Relaxed structures from a DFT study of CCHCHCHC adsorbed on Sc/Si-terminated ScSi(010) (axes c < a < b)

They can include metastable forms and reference structures, such as a clean host or a free molecule. Learned potentials proposed many of the starting structures, and made any amorphous part.

A slab (C5H3Sc32Si32), relaxed in rev-vdW-DF2 with the first 32 atoms held:
72
Lattice="10.8048 0 0 -0.896 10.7675 0 0 0 25" pbc="T T F"
Sc 0.619 0.673 6
Sc 6.022 0.673 6
Sc 3.096 3.365 6
Sc 8.499 3.365 6
Sc 0.171 6.057 6
Sc 5.574 6.057 6
Sc 2.648 8.749 6
Sc 8.051 8.749 6
Si 3.321 0.673 6.562
Si 8.723 0.673 6.562
Si 0.395 3.365 6.562
Si 5.798 3.365 6.562
Si 2.873 6.057 6.562
Si 8.275 6.057 6.562
Si -0.053 8.749 6.562
Si 5.35 8.749 6.562
Si 4.559 2.019 8.182
Si 9.961 2.019 8.182
Si 1.634 4.711 8.182
Si 7.036 4.711 8.182
Si 4.111 7.403 8.182
Si 9.514 7.403 8.182
Si 1.186 10.095 8.182
Si 6.588 10.095 8.182
Sc 1.858 2.019 8.744
Sc 7.26 2.019 8.744
Sc 4.335 4.711 8.744
Sc 9.738 4.711 8.744
Sc 1.41 7.403 8.744
Sc 6.812 7.403 8.744
Sc 3.887 10.095 8.744
Sc 9.289 10.095 8.744
Sc 4.586 2.016 10.914
Sc 4.098 7.402 10.943
Sc 1.202 10.085 10.931
Sc 6.595 10.106 10.916
Sc 9.965 2.029 10.961
Sc 1.609 4.727 10.998
Sc 7.052 4.703 10.978
Sc 9.525 7.377 10.998
Si 9.714 4.681 11.42
Si 1.886 2.016 11.495
Si 7.274 2.016 11.477
Si 4.333 4.714 11.489
Si 1.417 7.41 11.493
Si 6.802 7.414 11.508
Si 3.901 10.093 11.461
Si 9.299 10.099 11.493
Si 0.638 0.647 13.144
Si 6.037 0.674 13.115
Si 3.174 3.347 13.115
Si 2.689 8.767 13.112
Si 8.041 8.814 13.145
Si 0.026 5.992 13.208
Si 5.507 6.059 13.163
Si 8.588 3.476 13.337
Sc 3.348 0.652 13.557
Sc 8.722 0.753 13.57
Sc 5.868 3.356 13.572
Sc 8.174 6.145 13.65
Sc 5.335 8.763 13.576
Sc 0.523 3.323 13.675
Sc 2.745 6.054 13.699
Sc 0.012 8.666 13.651
C 9.73 4.792 14.384
C 0.817 7.025 14.714
C 10.392 4.347 15.588
C 1.325 6.167 15.716
H 9.962 3.501 16.149
C 0.782 4.891 16.086
H 2.036 6.583 16.453
H 1.23 4.401 16.957

A slab (C5H3Sc32Si32), relaxed in rev-vdW-DF2 with the first 32 atoms held:
72
Lattice="10.8048 0 0 -0.896 10.7675 0 0 0 25" pbc="T T F"
Sc 0.619 0.673 6
Sc 6.022 0.673 6
Sc 3.096 3.365 6
Sc 8.499 3.365 6
Sc 0.171 6.057 6
Sc 5.574 6.057 6
Sc 2.648 8.749 6
Sc 8.051 8.749 6
Si 3.321 0.673 6.562
Si 8.723 0.673 6.562
Si 0.395 3.365 6.562
Si 5.798 3.365 6.562
Si 2.873 6.057 6.562
Si 8.275 6.057 6.562
Si -0.053 8.749 6.562
Si 5.35 8.749 6.562
Si 4.559 2.019 8.182
Si 9.961 2.019 8.182
Si 1.634 4.711 8.182
Si 7.036 4.711 8.182
Si 4.111 7.403 8.182
Si 9.514 7.403 8.182
Si 1.186 10.095 8.182
Si 6.588 10.095 8.182
Sc 1.858 2.019 8.744
Sc 7.26 2.019 8.744
Sc 4.335 4.711 8.744
Sc 9.738 4.711 8.744
Sc 1.41 7.403 8.744
Sc 6.812 7.403 8.744
Sc 3.887 10.095 8.744
Sc 9.289 10.095 8.744
Sc 4.569 2.004 10.931
Sc 4.1 7.396 10.916
Sc 1.191 10.068 10.914
Sc 6.588 10.108 10.943
Sc 9.944 2.043 10.998
Sc 1.624 4.707 10.961
Sc 7.063 4.702 10.998
Sc 9.523 7.388 10.979
Si 9.766 4.737 11.42
Si 1.864 1.992 11.495
Si 7.254 2.012 11.492
Si 4.331 4.702 11.493
Si 1.414 7.389 11.477
Si 6.8 7.412 11.508
Si 3.889 10.081 11.461
Si 9.286 10.097 11.489
Si 0.644 0.598 13.115
Si 6.007 0.632 13.112
Si 3.124 3.349 13.144
Si 5.507 6.062 13.145
Si 2.648 8.733 13.115
Si 8.551 3.515 13.208
Si 8.043 8.814 13.163
Si 0.067 5.959 13.339
Sc 3.344 0.648 13.557
Sc 2.792 6.051 13.571
Sc 8.179 6.15 13.65
Sc -0.038 8.679 13.572
Sc 5.334 8.762 13.576
Sc 8.715 0.8 13.698
Sc 0.446 3.241 13.675
Sc 5.884 3.308 13.65
C 9.654 4.711 14.386
C 7.585 2.64 14.711
C 10.151 4.086 15.589
C 8.48 2.204 15.715
C 9.708 2.849 16.085
H 0.154 4.583 16.151
H 8.122 1.462 16.452
H 10.233 2.442 16.955

A slab (C5H3Sc32Si32), relaxed in rev-vdW-DF2 with the first 32 atoms held:
72
Lattice="10.8048 0 0 -0.896 10.7675 0 0 0 25" pbc="T T F"
Sc 0.619 0.673 6
Sc 6.022 0.673 6
Sc 3.096 3.365 6
Sc 8.499 3.365 6
Sc 0.171 6.057 6
Sc 5.574 6.057 6
Sc 2.648 8.749 6
Sc 8.051 8.749 6
Si 3.321 0.673 6.562
Si 8.723 0.673 6.562
Si 0.395 3.365 6.562
Si 5.798 3.365 6.562
Si 2.873 6.057 6.562
Si 8.275 6.057 6.562
Si -0.053 8.749 6.562
Si 5.35 8.749 6.562
Si 4.559 2.019 8.182
Si 9.961 2.019 8.182
Si 1.634 4.711 8.182
Si 7.036 4.711 8.182
Si 4.111 7.403 8.182
Si 9.514 7.403 8.182
Si 1.186 10.095 8.182
Si 6.588 10.095 8.182
Sc 1.858 2.019 8.744
Sc 7.26 2.019 8.744
Sc 4.335 4.711 8.744
Sc 9.738 4.711 8.744
Sc 1.41 7.403 8.744
Sc 6.812 7.403 8.744
Sc 3.887 10.095 8.744
Sc 9.289 10.095 8.744
Sc 4.518 2.033 10.909
Sc 10.012 2.016 10.934
Sc 7.036 4.761 10.942
Sc 6.609 10.056 10.917
Sc 1.684 4.704 10.957
Sc 4.12 7.355 10.957
Sc 9.494 7.448 10.966
Sc 1.139 10.105 10.96
Si 7.277 2.055 11.342
Si 9.801 4.776 11.449
Si 3.825 10.023 11.412
Si 1.405 7.407 11.495
Si 1.864 2.011 11.579
Si 4.359 4.7 11.562
Si 6.807 7.415 11.584
Si 9.268 10.119 11.581
Si 6.014 0.685 12.703
Si 8.513 3.378 12.838
Si 0.613 0.684 13.24
Si 3.112 3.351 13.212
Si 0.166 6.059 13.183
Si 5.58 6.061 13.225
Si 2.647 8.751 13.166
Si 8.033 8.759 13.232
Sc 0.317 3.375 13.617
Sc 2.866 6.064 13.615
Sc -0.047 8.744 13.623
Sc 3.567 0.682 13.705
Sc 8.502 0.816 13.749
Sc 5.936 3.184 13.69
Sc 8.269 5.906 13.679
Sc 5.332 8.963 13.68
C 5.866 0.87 14.543
C 8.039 3.163 14.609
C 6.801 0.4 15.54
C 8.521 2.319 15.665
C 7.939 1.085 16.079
H 5.666 10.252 16.124
H 9.386 2.617 16.281
H 8.456 0.568 16.893

A slab (C5H3Sc32Si32), relaxed in rev-vdW-DF2 with the first 32 atoms held:
72
Lattice="10.8048 0 0 -0.896 10.7675 0 0 0 25" pbc="T T F"
Sc 0.619 0.673 6
Sc 6.022 0.673 6
Sc 3.096 3.365 6
Sc 8.499 3.365 6
Sc 0.171 6.057 6
Sc 5.574 6.057 6
Sc 2.648 8.749 6
Sc 8.051 8.749 6
Si 3.321 0.673 6.562
Si 8.723 0.673 6.562
Si 0.395 3.365 6.562
Si 5.798 3.365 6.562
Si 2.873 6.057 6.562
Si 8.275 6.057 6.562
Si -0.053 8.749 6.562
Si 5.35 8.749 6.562
Si 4.559 2.019 8.182
Si 9.961 2.019 8.182
Si 1.634 4.711 8.182
Si 7.036 4.711 8.182
Si 4.111 7.403 8.182
Si 9.514 7.403 8.182
Si 1.186 10.095 8.182
Si 6.588 10.095 8.182
Sc 1.858 2.019 8.744
Sc 7.26 2.019 8.744
Sc 4.335 4.711 8.744
Sc 9.738 4.711 8.744
Sc 1.41 7.403 8.744
Sc 6.812 7.403 8.744
Sc 3.887 10.095 8.744
Sc 9.289 10.095 8.744
Sc 4.606 2.005 10.924
Sc 9.913 2.025 10.926
Sc 1.622 4.758 10.92
Sc 1.203 10.048 10.927
Sc 7.085 4.705 10.957
Sc 4.094 7.447 10.965
Sc 9.525 7.356 10.957
Sc 6.543 10.11 10.966
Si 1.843 2.025 11.332
Si 4.4 4.777 11.427
Si 9.23 10.026 11.434
Si 6.807 7.409 11.494
Si 7.257 2.018 11.59
Si 9.753 4.696 11.561
Si 1.414 7.404 11.588
Si 3.865 10.115 11.588
Si 3.093 3.367 12.741
Si 0.618 0.672 12.763
Si 6.016 0.687 13.243
Si 8.503 3.357 13.221
Si 0.182 6.051 13.219
Si 5.567 6.058 13.176
Si 2.636 8.753 13.244
Si 8.05 8.758 13.179
Sc 8.267 6.066 13.615
Sc 5.358 8.743 13.628
Sc -0.069 8.889 13.641
Sc 8.951 0.698 13.71
Sc 0.562 3.222 13.68
Sc 5.632 3.369 13.654
Sc 2.872 5.816 13.713
Sc 3.127 0.862 13.756
C 0.604 1.032 14.576
C 2.782 3.408 14.564
C 1.52 0.622 15.614
C 3.28 2.523 15.592
C 2.678 1.32 16.078
H 4.155 2.823 16.2
H 0.399 10.498 16.23
H 3.213 0.835 16.9
